Relaxed structures: amorphous Al51Mg29Y20 oxynitride with 23% N

A learned potential made each cell by melting and quenching, and DFT then relaxed it at 0 K.

A cell of the glass, with its volume free (Al24Mg13N13O43Y9), relaxed in r2SCAN+rVV10:
102
Lattice="10.7999 0 0 0 10.7999 0 0 0 10.7999" pbc="T T T"
O 7.818 7.356 0.014
Al 8.087 3.934 0.07
Al 8.118 0.847 0.206
Mg 4.027 8.896 0.161
Mg 0.264 2.861 0.476
O 8.924 2.447 0.568
O 2.351 2.69 0.575
O 5.283 2.341 0.707
Al 2.908 0.988 0.817
Y 4.514 4.386 0.969
O 0.116 7.83 1.142
O 8.494 5.025 1.327
Mg 10.721 9.896 1.28
N 7.271 0.274 1.702
O 0.449 4.44 1.728
Mg 7.335 6.664 1.717
N 1.508 0.174 1.866
Al 5.705 1.175 1.901
O 2.608 5.832 1.876
O 5.831 5.56 2.176
N 3.806 8.735 2.216
O 4.005 0.772 2.318
Al 9.755 4.91 2.501
Al 7.823 9.676 2.79
Al 1.964 4.381 2.91
Al 2.933 7.26 2.853
Al 10.629 7.801 2.94
O 6.781 8.255 2.869
Al 2.954 10.2 2.891
O 3.824 4.07 3.147
N 9.669 9.358 3.095
Al 1.064 1.021 3.45
O 6 1.992 3.441
O 9.541 6.444 3.364
O 1.574 2.68 3.463
Al 5.132 8.379 3.515
Y 8.12 1.956 3.6
Mg 3.991 2.261 3.749
Al 5.085 5.268 3.743
O 1.442 7.739 3.674
O 9.261 3.844 3.84
N 4.25 6.858 4.207
O 10.292 1.06 4.332
O 2.378 0.22 4.431
O 7.749 10.594 4.393
O 1.397 5.022 4.492
O 4.95 9.678 4.741
Al 9.501 10.266 4.696
N 6.218 4.807 5.127
Y 8.303 5.559 5.11
Mg 6.063 0.569 5.227
Y 0.25 3.354 5.285
N 4.478 2.083 5.703
Y 2.465 6.563 5.65
O 7.422 2.109 5.77
Al 5.969 3.166 5.916
Al 2.951 1.02 5.992
O 7.501 7.376 6.012
Mg 5.445 6.4 6.313
O 9.322 9.606 6.347
N 1.68 2.278 6.518
Al 4.605 9.428 6.479
Al 7.66 8.969 6.706
O 9.847 4.956 6.769
O 1.187 7.795 6.79
Mg 3.405 3.396 6.987
O 3.702 5.311 6.998
O 6.259 10.026 6.997
O 4.166 7.844 7.05
N 3.434 10.568 7.263
Y 10.077 7.321 7.504
O 9.777 1.726 7.653
Mg 7.939 2.241 7.723
O 6.282 3.415 7.727
Al 0.68 2.026 8.019
Y 2.072 9.009 8.344
O 6.216 6.322 8.425
O 8.13 8.573 8.399
Al 10.182 4.585 8.602
Y 9.719 10.503 8.583
Al 6.829 4.732 8.718
Mg 3.983 6.438 8.668
O 1.203 0.483 8.752
Al 3.064 0.806 8.772
N 3.648 2.509 8.775
O 0.012 8.781 9.045
O 8.495 4.086 9.071
Mg 5.648 10.423 9.053
N 0.667 3.416 9.269
N 10.441 6.184 9.347
O 7.164 1.059 9.412
Al 6.909 7.716 9.408
Mg 5.507 2.444 9.567
Al 2.48 3.452 9.724
O 5.545 8.667 9.766
O 2.85 7.666 9.854
O 3.22 5.04 10.028
O 6.391 4.251 10.345
N 3.694 10.785 10.263
Mg 9.649 7.736 10.401
O 9.465 10.563 10.723
Y 1.404 6.28 10.775

A cell of the glass, with its volume free (Al24Mg14N13O44Y9), relaxed in r2SCAN+rVV10:
104
Lattice="10.795 0 0 0 10.795 0 0 0 10.795" pbc="T T T"
O 7.888 5.142 0.318
Al 2.36 9.451 0.299
N 0.505 9.733 0.363
O 8.832 7.879 0.487
O 3.231 5.902 0.609
Y 5.485 1.632 0.854
N 0.804 1.775 0.854
O 0.438 6.933 0.928
O 3.578 2.568 1.102
Al 0.184 3.454 1.083
Al 10.372 8.423 1.247
O 5.633 7.626 1.283
O 9.311 0.395 1.58
Al 1.74 6.025 1.571
Al 7.744 4.159 1.745
O 3.147 9.081 1.871
O 7.053 2.589 1.976
O 9.465 3.644 2.227
N 1.188 4.459 2.217
O 7.038 9.354 2.222
Al 5.14 9.094 2.262
Y 4.675 5.944 2.428
Y 7.882 7.225 2.475
Y 0.691 0.117 2.615
Mg 2.739 3.234 2.647
O 4.997 0.036 2.69
Al 8.537 10.105 2.749
Mg 8.754 1.88 2.803
O 6.832 5.226 2.844
O 2.491 6.7 3.041
N 9.834 8.832 2.988
Al 10.597 4.57 3.408
Al 2.786 8.364 3.498
O 2.175 1.676 3.597
O 9.509 5.955 3.582
O 4.599 8.125 3.767
Mg 3.475 0.36 3.904
O 3.865 4.357 3.888
O 8.032 0.464 4.009
O 10.385 1.428 3.974
Mg 6.184 0.205 4.314
N 1.941 9.683 4.394
Mg 2.236 5.337 4.562
O 7.085 7.296 4.594
Al 1.007 2.136 4.827
N 0.724 3.949 4.918
Y 7.786 5.301 5.037
Y 10.457 7.866 5.024
O 4.659 1.208 5.223
Mg 4.704 3.217 5.342
Al 5.621 8.011 5.29
O 1.656 6.841 5.603
O 6.5 3.696 5.725
O 8.984 3.139 5.826
Y 9.328 0.784 5.86
N 6.048 9.679 5.918
Al 1.717 10.163 6.192
N 0.988 1.062 6.345
Al 10.36 4.158 6.314
O 9.393 9.439 6.297
N 9.755 5.923 6.351
Al 4.8 0.046 6.582
N 4.724 6.905 6.551
Mg 2.878 7.86 6.82
Al 7.582 3.16 6.993
O 3.324 9.867 6.977
O 1.019 8.747 7.147
Mg 7.634 9.207 7.13
O 4.192 3.753 7.202
Mg 0.7 6.59 7.426
O 7.759 1.474 7.548
Al 4.019 5.447 7.549
O 7.455 7.317 7.804
O 0.134 3.387 7.852
Al 8.752 6.117 7.871
Al 1.069 1.779 8.047
Al 5.728 7.338 8.043
O 4.785 0.931 8.078
N 7.982 4.465 8.231
N 2.431 5.959 8.368
Al 4.243 2.547 8.562
Y 10.466 9.206 8.791
O 10.039 6.903 8.866
O 5.551 8.809 8.925
O 8.37 9.908 8.923
O 0.173 0.565 8.995
Mg 4.045 10.069 9.018
N 2.457 2.47 9.092
Mg 1.498 4.28 9.118
O 5.031 6.029 9.102
Al 7.765 0.796 9.207
Mg 9.418 3.414 9.238
Mg 6.532 4.634 9.657
O 5.463 3.014 9.785
Al 3.364 6.667 9.819
O 2.986 8.387 9.844
O 8.952 1.745 10.102
O 6.543 0.249 10.377
O 10.699 4.364 10.398
Y 7.011 8.95 10.524
O 3.227 0.141 10.627
Mg 9.716 6.107 10.65
Al 10.348 0.735 10.778
Al 2.449 1.76 10.793

A cell of the glass, with its volume free (Al23Mg13N13O43Y10), relaxed in r2SCAN+rVV10:
102
Lattice="10.7589 0 0 0 10.7589 0 0 0 10.7589" pbc="T T T"
Al 7.627 6.419 0.102
N 3.275 8.965 0.102
Mg 7.361 9.359 0.137
O 9.405 1.8 0.324
O 10.472 4.564 0.34
N 2.172 2.797 0.391
O 4.785 4.165 0.361
Al 4.948 8.607 0.739
N 6.019 7.064 0.833
O 0.645 8.222 0.781
Mg 4.933 1.101 0.995
Al 6.385 3.858 1.056
O 8.944 6.642 1.301
O 5.874 10.129 1.272
N 6.737 2.084 1.413
Al 3.449 3.665 1.447
Al 2.05 9.216 1.401
N 8.928 9.585 1.43
Al 9.897 8.077 1.694
O 1.342 0.023 1.766
Al 9.871 5.211 1.811
Mg 1.869 6.432 1.83
Al 1.916 1.704 1.863
Y 9.345 1.988 2.493
N 3.696 2.076 2.528
O 2.888 4.923 2.557
O 6.166 4.505 2.712
O 4.586 8.603 2.67
O 8.948 4.099 2.781
O 0.706 2.428 2.944
O 2.081 8.208 2.867
O 0.249 5.927 2.96
Al 5.802 9.868 3.031
Mg 5.781 2.312 3.24
Y 5.871 6.754 3.195
Al 8.549 9.504 3.257
O 9.863 8.207 3.566
O 9.014 0.355 3.846
Al 7.582 4.43 3.815
O 5.46 0.516 4.048
Al 3.419 8.315 4.028
N 6.999 8.914 4.034
Y 1.625 3.995 4.126
Mg 3.53 1.1 4.405
O 7.6 6.046 4.39
O 7.204 2.853 4.473
Y 0.791 9.563 4.545
Al 10.46 6.696 4.695
O 4.341 7.07 4.832
N 3.134 9.878 4.91
O 1.14 7.602 5.309
O 0.209 5.06 5.438
Al 9.023 0.756 5.583
O 2.623 2.553 5.62
Mg 7.767 7.573 5.574
O 10.131 2.121 5.764
O 9.654 9.868 5.907
Y 5.955 10.098 5.935
Al 6.886 2.744 6.201
O 9.464 7.038 6.355
N 7.434 0.95 6.579
Mg 9.787 3.964 6.571
O 7.91 4.102 6.74
O 2.983 5.199 6.74
Mg 1.335 6.191 6.665
Al 2.944 9.784 6.716
O 1.268 10.373 6.742
Mg 4.24 6.776 6.817
Al 3.537 3.532 6.871
O 6.357 8.134 6.875
N 5.304 3.19 7.019
Y 0.921 1.791 7.383
O 4.335 10.731 7.403
Al 10.46 9.841 7.454
O 3.077 8.313 7.708
O 9.867 0.633 8.14
Al 9.642 7.17 8.189
Al 8.153 1.022 8.279
Mg 5.331 1.647 8.331
O 2.692 2.886 8.371
O 10.527 3.444 8.371
Y 6.711 4.55 8.44
O 0.469 6.218 8.419
O 5.199 6.278 8.584
Al 6.401 7.65 8.576
N 10.401 8.747 8.839
N 7.356 2.442 9.138
N 7.993 6.826 9.072
Mg 4.133 9.883 9.237
O 1.509 0.559 9.354
Y 1.683 7.855 9.473
O 5.804 8.931 9.645
Y 1.328 4.446 9.671
O 7.954 0.005 9.765
Al 2.713 1.745 9.793
O 4.336 1.046 9.912
Mg 9.265 3.484 9.955
Y 10.315 10.533 10.386
Mg 4.481 6.018 10.458
O 2.5 6.071 10.637
Al 7.643 1.524 10.713
O 7.553 4.642 10.749

A cell of the glass, with its volume free (Al24Mg14N13O44Y9), relaxed in r2SCAN+rVV10:
104
Lattice="10.8504 0 0 0 10.8504 0 0 0 10.8504" pbc="T T T"
O 6.825 0.4 0.037
Mg 3.043 1.352 0.178
O 3.402 10.276 0.321
O 5.448 8.222 0.406
O 2.784 3.33 0.614
O 6.895 3.993 0.57
Al 8.335 0.462 0.9
Al 0.078 1.845 0.865
Al 6.198 2.266 0.932
Al 8.788 8.245 1.145
Y 1.213 9.479 1.11
Y 5.991 6.211 1.202
O 10.491 7.763 1.169
N 2.76 7.837 1.339
Al 4.202 9.08 1.341
Al 0.257 6.115 1.361
O 1.374 0.853 1.495
O 7.821 1.942 1.73
Mg 8.621 3.859 1.853
N 8.8 9.932 1.99
O 5.113 2.859 2.232
N 7.746 7.196 2.234
Mg 3.363 3.917 2.333
O 10.333 2.57 2.371
O 9.874 5.304 2.38
O 1.547 5.634 2.507
O 4.325 5.682 2.765
Al 2.867 6.743 2.794
N 4.873 9.628 2.954
Mg 0.393 4.211 3.395
Y 6.987 8.876 3.392
O 0.734 9.619 3.464
Al 9.824 9.961 3.5
Mg 8.454 1.705 3.629
O 2.071 3.19 3.627
Y 1.092 1.234 3.742
Al 6.011 2.977 3.707
O 7.651 3.742 3.658
Mg 9.164 6.678 3.862
O 6.48 1.311 3.993
Al 5.117 0.214 4.054
O 3.015 7.322 4.495
N 9.827 0.601 4.594
O 3.593 0.989 4.601
Mg 4.669 5.82 4.713
O 5.958 7.38 4.744
O 8.885 8.937 4.69
Mg 4.424 8.643 4.807
O 4.912 3.76 4.866
Mg 3.168 2.82 5.15
O 10.207 3.744 5.093
Al 8.487 4.133 5.187
O 10.764 6.888 5.304
Y 1.274 8.565 5.412
N 5.429 10.17 5.714
N 8.266 5.826 5.781
Al 9.213 10.282 5.911
O 7.724 2.844 6.133
Al 6.758 6.797 6.205
Al 3.939 0.266 6.268
N 1.689 2.401 6.483
O 5.317 5.725 6.632
Al 0.127 3.304 6.652
Al 9.865 6.26 6.674
N 2.569 10.009 6.691
O 10.664 9.805 6.832
Y 5.809 3.557 6.937
Mg 1.03 0.539 7.193
O 4.349 1.875 7.21
Al 6.423 9.746 7.206
Al 8.315 1.672 7.319
N 8.045 10.715 7.283
O 10.763 4.863 7.532
O 10.035 2.046 7.6
N 6.744 7.929 7.685
Al 2.751 2.39 7.982
N 9.663 7.117 8.359
O 5.403 10.224 8.645
Y 5.015 6.517 8.716
O 7.525 2.44 8.77
O 2.801 3.884 8.877
O 5.727 4.335 8.906
Y 9.943 9.425 8.864
O 2.324 1.072 9.041
Al 7.954 7.358 8.968
Y 3.02 9.745 8.962
O 3.144 7.558 9.096
Mg 6.003 1.152 9.227
Al 10.421 5.611 9.18
Mg 9.575 2.563 9.467
Al 7.324 4.387 9.743
O 9.099 4.493 9.718
O 0.93 9.489 9.799
O 7.034 6.2 9.906
Mg 4.312 3.851 10.21
Mg 6.393 9.491 10.223
Al 1.701 4.028 10.296
O 8.249 8.645 10.258
O 0.37 2.94 10.396
O 4.938 2.066 10.524
N 0.99 5.742 10.478
Al 2.673 6.777 10.618
O 9.694 0.935 10.733
O 4.132 5.722 10.701

A cell of the glass, with its volume free (Al24Mg13N13O43Y9), relaxed in r2SCAN+rVV10:
102
Lattice="10.7462 0 0 0 10.7462 0 0 0 10.7462" pbc="T T T"
O 5.118 9.708 0.013
O 8.082 7.689 0.203
O 6.386 1.214 0.423
Y 7.021 9.579 1.012
N 3.373 1.644 1.075
Mg 8.336 1.582 1.06
O 1.115 3.822 1.236
O 8.375 3.494 1.362
N 0.559 6.777 1.401
N 2.463 9.464 1.352
Mg 6.497 4.323 1.456
Mg 10.221 10.38 1.533
Al 5.116 1.603 1.697
Al 2.284 0.458 1.898
O 0.625 1.066 1.97
Y 9.052 6.755 2.017
Mg 2.952 3.419 2.145
Al 1.379 8.229 2.145
O 5.908 8.232 2.183
O 5.035 3.287 2.255
Al 0.919 5.218 2.299
O 2.664 5.338 2.565
N 8.474 0.17 2.72
O 7.181 5.601 2.775
O 10.518 8.904 2.822
O 5.683 0.42 2.964
Y 4.224 9.2 3.204
Mg 8.617 3.896 3.356
O 10.245 5.179 3.399
Al 6.354 7.063 3.414
O 2.636 0.299 3.636
O 2.225 7.999 3.724
Al 9.064 9.532 3.797
Al 7.202 0.984 3.865
O 7.2 2.719 3.936
N 8.171 7.884 3.858
Al 3.228 6.07 4.024
Y 0.497 1.368 4.15
Mg 5.419 3.328 4.138
O 1.774 3.168 4.19
N 4.722 7.186 4.357
O 4.091 4.639 4.82
O 9.785 2.865 4.975
Y 0.275 7.797 4.974
Mg 0.323 4.465 5.131
O 1.759 6.034 5.216
Al 3.309 0.547 5.274
N 4.407 1.977 5.358
Al 3.109 3.255 5.395
N 9.938 9.958 5.417
Al 8.009 7.283 5.598
O 4.08 9.742 5.59
O 7.698 0.809 5.684
Mg 3.056 8.093 5.701
O 6.996 5.866 5.813
O 1.688 0.819 6.041
Mg 5.029 5.902 6.025
O 9.572 6.762 6.198
Al 8.839 2.196 6.335
O 7.311 8.706 6.361
Al 8.384 10.097 6.541
O 1.409 8.801 6.636
Al 0.469 10.502 6.775
O 2.531 3.546 6.972
Mg 2.169 5.406 7.071
O 3.605 6.828 7.068
Y 5.72 2.125 7.199
O 0.21 4.701 7.189
Al 7.196 4.847 7.233
O 10.132 1.379 7.384
N 7.808 3.168 7.432
Y 5.444 9.182 7.352
O 5.446 4.58 7.546
Mg 0.913 2.802 7.693
Al 9.927 6.021 7.807
N 6.067 0.249 8.182
O 8.817 9.96 8.206
O 8.223 5.777 8.389
Al 1.255 8.572 8.446
O 0.6 10.244 8.606
Al 3.922 6.956 8.806
N 0.009 7.287 8.821
O 5.572 7.503 8.79
Al 9.806 0.395 9.128
O 4.523 2.545 9.276
Al 4.887 4.309 9.267
O 3.4 5.338 9.371
O 3.444 0.204 9.471
N 2.694 8.095 9.461
Mg 9.26 8.514 9.548
O 1.49 2.452 9.553
Y 8.295 3.787 9.709
Al 5.305 0.506 9.772
Mg 6.898 6.587 9.812
O 10.355 4.548 9.916
Al 3.04 1.823 10.005
O 9.641 1.912 10.198
Y 1.283 6.06 10.213
N 6.321 4.731 10.278
Al 3.35 9.451 10.484
Al 0.261 3.057 10.655
O 9.261 10.191 10.672

A cell of the glass, with its volume free (Al23Mg13N13O43Y10), relaxed in r2SCAN+rVV10:
102
Lattice="10.8248 0 0 0 10.8248 0 0 0 10.8248" pbc="T T T"
O 10.356 0.309 0.033
Y 1.448 7.061 0.236
O 7.791 0.688 0.286
O 1.462 9.293 0.363
O 6.814 3.75 0.64
Y 3.773 9.412 0.68
Al 5.071 4.046 0.904
Y 1.386 1.036 1.175
Al 10.397 3.425 1.228
O 5.074 5.834 1.26
Al 9.096 0.538 1.418
N 1.402 3.606 1.387
Mg 6.795 8.562 1.517
Y 5.862 1.11 1.779
O 3.339 0.353 1.885
O 10.185 1.835 2.026
Mg 7.422 5.177 1.974
O 2.801 7.717 2.004
O 9.311 4.416 2.192
N 10.77 7.101 2.287
O 5.658 9.879 2.27
O 4.884 3.047 2.399
O 8.906 9.861 2.475
N 7.734 7.194 2.61
Mg 4.034 6.496 2.949
Al 1.345 8.145 2.947
Al 9.306 8.106 2.917
O 7.842 1.32 3.019
Al 1.952 3.545 3.159
Al 10.238 5.539 3.245
O 1.867 1.824 3.482
Al 2.775 0.363 3.576
O 1.432 9.874 3.61
O 6.307 5.086 3.753
Al 5.012 3.901 3.927
N 3.32 4.671 4.038
Al 6.56 6.887 4.014
Al 8.323 10.75 4.042
Y 9.394 2.694 4.072
N 0.612 4.401 4.136
Mg 5.442 9.584 4.12
O 1.765 7.323 4.459
N 4.886 7.628 4.466
O 10.032 8.512 4.528
Al 1.917 5.595 4.742
O 9.224 5.323 4.753
N 3.942 10.796 4.863
N 9.773 0.53 5.014
Al 0.123 9.989 4.969
O 6.976 10.305 5.065
O 5.152 2.918 5.426
O 7.327 7.362 5.517
Y 3.095 8.786 5.572
Al 4.198 1.382 6.002
Al 8.395 6.149 6.027
Mg 0.334 7.542 5.979
O 8.661 2.661 6.136
Mg 3.414 3.96 6.224
Mg 10.692 4.679 6.16
O 1.53 5.78 6.448
O 1.013 9.348 6.385
Mg 6.869 3.246 6.681
Al 9.302 1.075 6.77
Al 6.566 10.485 6.774
Y 5.612 6.877 6.909
N 2.852 2.189 6.978
O 7.318 5.194 6.993
O 9.767 6.664 6.99
O 5.294 0.789 7.241
O 4.128 5.249 7.385
O 3.651 7.899 7.37
O 7.957 0.281 7.641
O 0.192 3.665 7.745
O 6.167 9.038 7.719
Al 1.254 2.185 7.81
N 10.678 0.944 7.982
Mg 2.555 6.391 8.163
O 6.58 3.25 8.605
Al 9.908 7.206 8.673
Mg 4.48 8.881 8.797
Mg 4.984 4.404 8.852
O 0.828 7.522 8.878
Mg 7.586 4.963 8.972
Y 0.889 9.774 9.048
Y 3.907 1.436 9.085
O 9.268 8.7 9.232
Al 10.659 4.45 9.252
O 5.999 6.031 9.27
O 3.163 10.198 9.337
O 9.405 5.669 9.409
Y 7.468 9.811 9.494
Al 10.544 1.598 9.677
N 1.589 2.013 9.778
O 1.395 5.055 9.801
O 3.459 7.201 10.057
Mg 6.932 2.228 10.164
O 9.904 3.177 10.322
N 4.01 3.564 10.35
O 5.416 0.9 10.495
Al 2.232 3.639 10.567
Al 5.143 6.835 10.56
N 5.8 8.557 10.597
